Relaxed structures: C2/m Al2O3(100) on P42/mnm TiO2(100)

4 cells of Al2O3(100) on 5 of TiO2(100), with [010] along [001]; the film is strained by +2.2% and +1.9% in the plane and −1.9% along its normal. The learned potential PET-MAD placed the film on the substrate, for up to three pairs of terminations. DFT then relaxed up to 6 Å on each side of the interface, with the rest of the substrate held and the rest of the film rigid, and the same atoms of each slab alone.

The interface (64 Al, 176 O and 40 Ti atoms), relaxed in r2SCAN+rVV10:
280
Lattice="2.9574 0 0 0 22.9374 0 0 0 53.76" pbc="T T F"
O 2.956 1.715 6.921
O 2.956 6.302 6.921
O 2.956 10.89 6.921
O 2.956 15.477 6.921
O 2.956 20.065 6.921
Ti 1.475 2.211 7.896
Ti 1.475 6.799 7.896
Ti 1.475 11.386 7.896
Ti 1.475 15.973 7.896
Ti 1.475 20.561 7.896
O 0.003 3.413 8.678
O 0.003 8 8.678
O 0.003 12.588 8.678
O 0.003 17.175 8.678
O 0.003 21.763 8.678
O 1.48 1.005 9.265
O 1.48 5.592 9.265
O 1.48 10.18 9.265
O 1.48 14.767 9.265
O 1.48 19.355 9.265
Ti 2.948 4.555 10.138
Ti 2.948 9.142 10.138
Ti 2.948 13.73 10.138
Ti 2.948 18.317 10.138
Ti 2.948 22.905 10.138
O 1.478 3.74 11.033
O 1.478 8.327 11.033
O 1.478 12.915 11.033
O 1.478 17.502 11.033
O 1.478 22.09 11.033
O 0.001 1.45 11.547
O 0.001 6.037 11.547
O 0.001 10.625 11.547
O 0.001 15.212 11.547
O 0.001 19.8 11.547
Ti 1.479 2.294 12.452
Ti 1.479 6.881 12.452
Ti 1.479 11.469 12.452
Ti 1.479 16.056 12.452
Ti 1.479 20.644 12.452
O 0 3.192 13.35
O 0 7.779 13.35
O 0 12.367 13.35
O 0 16.954 13.35
O 0 21.542 13.35
O 1.479 0.898 13.847
O 1.479 5.485 13.847
O 1.479 10.073 13.847
O 1.479 14.66 13.847
O 1.479 19.248 13.847
Ti 0 0 14.745
Ti 0 4.588 14.745
Ti 0 9.175 14.745
Ti 0 13.762 14.745
Ti 0 18.35 14.745
O 1.479 3.689 15.643
O 1.479 8.277 15.643
O 1.479 12.865 15.643
O 1.479 17.452 15.643
O 1.479 22.039 15.643
O 0 1.396 16.141
O 0 5.983 16.141
O 0 10.571 16.141
O 0 15.158 16.141
O 0 19.746 16.141
Ti 1.479 2.294 17.039
Ti 1.479 6.881 17.039
Ti 1.479 11.469 17.039
Ti 1.479 16.056 17.039
Ti 1.479 20.644 17.039
O 0 3.192 17.937
O 0 7.779 17.937
O 0 12.367 17.937
O 0 16.954 17.937
O 0 21.542 17.937
O 1.479 0.898 18.435
O 1.479 5.485 18.435
O 1.479 10.073 18.435
O 1.479 14.66 18.435
O 1.479 19.248 18.435
Ti 0 0 19.333
Ti 0 4.588 19.333
Ti 0 9.175 19.333
Ti 0 13.762 19.333
Ti 0 18.35 19.333
O 1.479 3.718 20.165
O 1.479 8.294 20.237
O 1.479 12.869 20.24
O 1.479 17.49 20.157
O 1.479 22.052 20.277
O 0.001 1.451 20.66
O 0 15.197 20.669
O 0 10.598 20.818
O 0 5.961 20.857
O 0 19.728 20.88
Ti 1.48 2.295 21.543
Ti 1.475 16.119 21.547
Ti 1.48 11.474 21.649
Ti 1.482 6.806 21.774
Ti 1.479 20.566 21.788
O 0.001 3.324 22.338
O 2.957 17.106 22.351
O 0.001 7.88 22.5
O 0.001 12.516 22.51
O 0.001 21.606 22.641
O 1.479 1.044 22.938
O 1.48 14.914 22.963
O 1.48 10.306 23.201
O 1.48 5.53 23.296
O 1.479 19.381 23.309
Ti 0.001 13.871 23.753
Ti 0.001 0.069 23.863
Ti 0.001 4.281 23.945
Ti 0.001 9.163 23.935
Ti 0 18.099 24
O 1.48 3.209 24.444
O 1.48 8.232 24.595
O 1.479 17.162 24.591
O 1.48 13.3 24.724
O 1.48 22.565 24.919
O 0.001 1.503 26.139
O 0.001 9.646 26.106
O 0.002 15.176 26.148
O 0 18.61 26.097
O 0.001 4.123 26.154
Al 1.48 2.709 26.271
Al 1.48 8.246 26.448
O 0.001 21 26.379
O 0.001 7.102 26.455
Al 1.48 13.915 26.535
Al 1.479 19.898 26.531
O 0.002 12.751 26.682
Al 0.001 16.837 26.872
Al 0.002 22.742 26.919
Al 0.001 5.54 27.209
Al 0.001 11.11 27.18
O 1.48 16.934 27.879
O 1.48 22.738 27.936
O 1.48 2.716 28.14
O 1.48 5.442 28.133
O 1.48 10.999 28.121
O 1.48 8.384 28.279
O 1.48 14.188 28.341
O 1.479 19.79 28.314
Al 0.001 2.631 29.122
Al 0.002 8.337 29.24
Al 0.001 14.061 29.239
Al 0.001 19.792 29.253
Al 1.479 16.999 29.841
Al 1.48 22.787 29.833
O 0.001 1.037 29.89
Al 1.48 5.562 29.948
Al 1.48 11.275 29.929
O 0.001 18.175 29.933
O 0.002 6.745 29.995
O 0.002 12.451 29.961
O 0.001 21.408 30.049
O 0.002 4.173 30.075
O 0.002 9.9 30.112
O 0.001 15.669 30.069
O 1.481 5.399 31.809
O 1.481 11.133 31.809
O 1.481 16.867 31.809
O 1.481 22.602 31.809
O 1.482 2.827 31.938
O 1.482 8.561 31.938
O 1.482 14.296 31.938
O 1.482 20.03 31.938
Al 0.003 4.015 31.977
Al 0.003 9.749 31.977
Al 0.003 15.484 31.977
Al 0.003 21.218 31.977
Al 1.481 1.23 32.703
Al 1.481 6.965 32.703
Al 1.481 12.699 32.703
Al 1.481 18.433 32.703
O 0.002 1.17 33.658
O 0.002 6.904 33.658
O 0.002 12.638 33.658
O 0.002 18.373 33.658
O 0.002 4.142 33.822
O 0.002 9.876 33.822
O 0.002 15.611 33.822
O 0.002 21.345 33.822
Al 1.481 4.082 34.778
Al 1.481 9.816 34.778
Al 1.481 15.551 34.778
Al 1.481 21.285 34.778
Al 0.001 1.297 35.504
O 1.481 2.485 35.541
Al 0.001 7.031 35.504
O 1.481 8.219 35.541
Al 0.001 12.766 35.504
O 1.481 13.954 35.541
Al 0.001 18.5 35.504
O 1.481 19.688 35.541
O 1.481 5.648 35.672
O 1.481 11.382 35.672
O 1.481 17.117 35.672
O 1.481 22.851 35.672
O 0.002 1.121 37.403
O 0.002 6.856 37.403
O 0.002 12.59 37.403
O 0.002 18.324 37.403
O 0.003 4.284 37.532
O 0.003 10.018 37.532
O 0.003 15.753 37.532
O 0.003 21.487 37.532
Al 1.482 5.472 37.571
Al 1.482 11.206 37.571
Al 1.482 16.941 37.571
Al 1.482 22.675 37.571
Al 0.002 2.687 38.297
Al 0.002 8.421 38.297
Al 0.002 14.156 38.297
Al 0.002 19.89 38.297
O 1.481 2.627 39.252
O 1.481 8.361 39.252
O 1.481 14.095 39.252
O 1.481 19.83 39.252
O 1.481 5.599 39.417
O 1.481 11.333 39.417
O 1.481 17.067 39.417
O 1.481 22.802 39.417
Al 0.002 5.539 40.372
Al 0.002 11.273 40.372
Al 0.002 17.008 40.372
Al 0.002 22.742 40.372
Al 1.48 2.754 41.098
O 0.002 3.942 41.136
Al 1.48 8.488 41.098
O 0.002 9.676 41.136
Al 1.48 14.223 41.098
O 0.002 15.411 41.136
Al 1.48 19.957 41.098
O 0.002 21.145 41.136
O 0.003 1.371 41.267
O 0.003 7.105 41.267
O 0.003 12.839 41.267
O 0.003 18.574 41.267
O 1.48 2.582 42.991
O 1.48 8.317 42.991
O 1.48 14.051 42.991
O 1.48 19.785 42.991
O 1.48 0.04 43.098
O 1.48 5.774 43.098
O 1.48 11.508 43.098
O 1.48 17.243 43.098
Al 0.002 1.214 43.189
Al 0.002 6.949 43.189
Al 0.002 12.683 43.189
Al 0.002 18.418 43.189
Al 1.481 4.172 43.827
Al 1.481 9.907 43.827
Al 1.481 15.641 43.827
Al 1.481 21.375 43.827
O 0.002 4.134 44.766
O 0.002 9.868 44.766
O 0.002 15.603 44.766
O 0.002 21.337 44.766
O 0.003 1.321 45.059
O 0.003 7.055 45.059
O 0.003 12.789 45.059
O 0.003 18.523 45.059
Al 1.482 1.304 46.046
Al 1.482 7.039 46.046
Al 1.482 12.773 46.046
Al 1.482 18.508 46.046
Al 0.003 4.162 46.577
Al 0.003 9.896 46.577
Al 0.003 15.63 46.577
Al 0.003 21.365 46.577
O 1.48 2.936 46.833
O 1.481 5.399 46.807
O 1.48 8.67 46.833
O 1.481 11.133 46.807
O 1.48 14.404 46.833
O 1.481 16.867 46.807
O 1.48 20.139 46.833
O 1.481 22.602 46.807

The strained slab of C2/m Al2O3(100) alone (64 Al and 96 O atoms), relaxed in r2SCAN+rVV10:
160
Lattice="2.9574 0 0 0 22.9374 0 0 0 33.6" pbc="T T F"
O 0.004 1.39 6.532
O 0.005 3.859 6.508
O 0.004 7.125 6.532
O 0.004 9.594 6.509
O 0.004 12.859 6.532
O 0.004 15.328 6.509
O 0.004 18.593 6.532
O 0.004 21.062 6.509
Al 1.483 2.63 6.759
Al 1.483 8.364 6.759
Al 1.483 14.098 6.758
Al 1.483 19.833 6.759
Al 0.005 5.487 7.294
Al 0.004 11.221 7.294
Al 0.004 16.956 7.294
Al 0.004 22.69 7.294
O 1.483 5.47 8.281
O 1.483 11.204 8.281
O 1.483 16.938 8.281
O 1.483 22.672 8.281
O 1.483 2.653 8.568
O 1.483 8.388 8.568
O 1.483 14.122 8.568
O 1.483 19.857 8.568
Al 0.005 2.614 9.508
Al 0.004 8.348 9.508
Al 0.004 14.083 9.508
Al 0.005 19.817 9.508
O 0.005 1.013 10.233
Al 1.483 5.573 10.152
O 0.005 6.747 10.233
Al 1.483 11.307 10.152
O 0.004 12.482 10.232
Al 1.483 17.041 10.152
O 0.004 18.216 10.232
Al 1.483 22.776 10.152
O 0.005 4.206 10.341
O 0.005 9.94 10.34
O 0.005 15.674 10.34
O 0.005 21.409 10.34
O 1.483 5.414 12.071
O 1.483 11.148 12.071
O 1.483 16.883 12.071
O 1.483 22.617 12.071
O 1.484 2.842 12.2
Al 0.005 4.03 12.239
O 1.484 8.576 12.2
Al 0.005 9.765 12.239
O 1.484 14.311 12.2
Al 0.005 15.499 12.239
O 1.484 20.045 12.2
Al 0.005 21.233 12.239
Al 1.483 1.245 12.965
Al 1.483 6.98 12.965
Al 1.483 12.714 12.965
Al 1.483 18.448 12.965
O 0.004 1.185 13.92
O 0.004 6.919 13.92
O 0.004 12.653 13.92
O 0.004 18.388 13.92
O 0.004 4.157 14.084
O 0.004 9.891 14.084
O 0.004 15.626 14.084
O 0.004 21.36 14.084
Al 1.483 4.097 15.04
Al 1.483 9.832 15.04
Al 1.483 15.566 15.04
Al 1.483 21.3 15.04
Al 0.004 1.312 15.766
O 1.483 2.5 15.803
Al 0.004 7.047 15.766
O 1.483 8.234 15.803
Al 0.004 12.781 15.766
O 1.483 13.969 15.803
Al 0.004 18.515 15.766
O 1.483 19.703 15.803
O 1.483 5.663 15.934
O 1.483 11.398 15.934
O 1.483 17.132 15.934
O 1.483 22.866 15.934
O 0.004 1.136 17.665
O 0.004 6.871 17.665
O 0.004 12.605 17.665
O 0.004 18.339 17.665
O 0.005 4.299 17.794
Al 1.484 5.487 17.833
O 0.005 10.033 17.794
Al 1.484 11.221 17.833
O 0.005 15.768 17.794
Al 1.484 16.956 17.833
O 0.005 21.502 17.794
Al 1.484 22.69 17.833
Al 0.004 2.702 18.559
Al 0.004 8.437 18.559
Al 0.004 14.171 18.559
Al 0.004 19.905 18.559
O 1.483 2.642 19.514
O 1.483 8.376 19.514
O 1.483 14.11 19.514
O 1.483 19.845 19.514
O 1.483 5.614 19.679
O 1.483 11.348 19.679
O 1.483 17.082 19.679
O 1.483 22.817 19.679
Al 0.004 5.554 20.634
Al 0.004 11.288 20.634
Al 0.004 17.023 20.634
Al 0.004 22.757 20.634
Al 1.482 2.769 21.36
O 0.004 3.957 21.398
Al 1.482 8.503 21.36
O 0.004 9.691 21.398
Al 1.482 14.238 21.36
O 0.004 15.426 21.398
Al 1.482 19.972 21.36
O 0.004 21.16 21.398
O 0.005 1.386 21.529
O 0.005 7.12 21.529
O 0.005 12.854 21.529
O 0.005 18.589 21.529
O 1.482 2.598 23.253
O 1.482 8.332 23.253
O 1.482 14.066 23.253
O 1.482 19.801 23.253
O 1.483 0.055 23.36
O 1.483 5.789 23.36
O 1.483 11.523 23.36
O 1.483 17.258 23.36
Al 0.004 1.23 23.451
Al 0.004 6.964 23.451
Al 0.004 12.698 23.451
Al 0.004 18.433 23.451
Al 1.483 4.188 24.089
Al 1.483 9.922 24.089
Al 1.483 15.656 24.089
Al 1.483 21.391 24.089
O 0.004 4.149 25.028
O 0.004 9.884 25.028
O 0.004 15.618 25.028
O 0.004 21.352 25.028
O 0.005 1.336 25.321
O 0.005 7.07 25.321
O 0.005 12.804 25.321
O 0.005 18.539 25.321
Al 1.484 1.32 26.308
Al 1.484 7.054 26.308
Al 1.484 12.788 26.308
Al 1.484 18.523 26.308
Al 0.005 4.177 26.839
Al 0.005 9.911 26.839
Al 0.005 15.646 26.839
Al 0.005 21.38 26.839
O 1.482 2.951 27.095
O 1.483 5.414 27.07
O 1.482 8.685 27.095
O 1.483 11.148 27.07
O 1.482 14.419 27.095
O 1.483 16.882 27.07
O 1.482 20.154 27.095
O 1.483 22.617 27.07
